Relaxed crystal structures

Ni4Pb3Si (P21/m), relaxed in r2SCAN:
{"group": "P2_1/m", "cell": {"a": 6.131, "b": 3.539, "c": 12.699, "beta": 87.72}, "sites": [["Ni", "2e", 0.0266, 0.25, 0.1113], ["Ni", "2e", 0.4189, 0.25, 0.1636], ["Ni", "2e", 0.5726, 0.25, 0.6773], ["Ni", "2e", 0.9876, 0.25, 0.634], ["Pb", "2e", 0.2649, 0.25, 0.4627], ["Pb", "2e", 0.2976, 0.25, 0.9468], ["Pb", "2e", 0.7528, 0.25, 0.2886], ["Si", "2e", 0.8208, 0.25, 0.8017]]}

Ni4Pb3Sn (Pmmn), relaxed in r2SCAN:
{"group": "Pmmn", "origin": 2, "cell": {"a": 4.069, "b": 5.107, "c": 14.055}, "sites": [["Ni", "4e", 0.25, 0.0076, 0.1271], ["Ni", "4e", 0.25, 0.5035, 0.6288], ["Pb", "2a", 0.25, 0.25, 0.4598], ["Pb", "2a", 0.25, 0.25, 0.9554], ["Pb", "2b", 0.25, 0.75, 0.2904], ["Sn", "2b", 0.25, 0.75, 0.7927]]}

Ni4SnGe3 (P21/m), relaxed in r2SCAN:
{"group": "P2_1/m", "cell": {"a": 5.431, "b": 3.535, "c": 11.8, "beta": 89.89}, "sites": [["Ni", "2e", -0.0187, 0.25, 0.0888], ["Ni", "2e", 0.5186, 0.25, 0.1494], ["Ni", "2e", 0.4822, 0.25, 0.6455], ["Ni", "2e", 0.998, 0.25, 0.5918], ["Ge", "2e", 0.3071, 0.25, 0.4546], ["Ge", "2e", 0.307, 0.25, 0.9598], ["Ge", "2e", 0.8045, 0.25, 0.2981], ["Sn", "2e", 0.8045, 0.25, 0.795]]}

Ni4Sn3Si (P21/m), relaxed in r2SCAN:
{"group": "P2_1/m", "cell": {"a": 5.777, "b": 3.587, "c": 11.967, "beta": 90.14}, "sites": [["Ni", "2e", 0.0173, 0.25, 0.1029], ["Ni", "2e", 0.4404, 0.25, 0.1622], ["Ni", "2e", 0.5294, 0.25, 0.6664], ["Ni", "2e", 0.9841, 0.25, 0.6096], ["Sn", "2e", 0.2964, 0.25, 0.4604], ["Sn", "2e", 0.307, 0.25, 0.9463], ["Sn", "2e", 0.7884, 0.25, 0.2889], ["Si", "2e", 0.8185, 0.25, 0.7962]]}
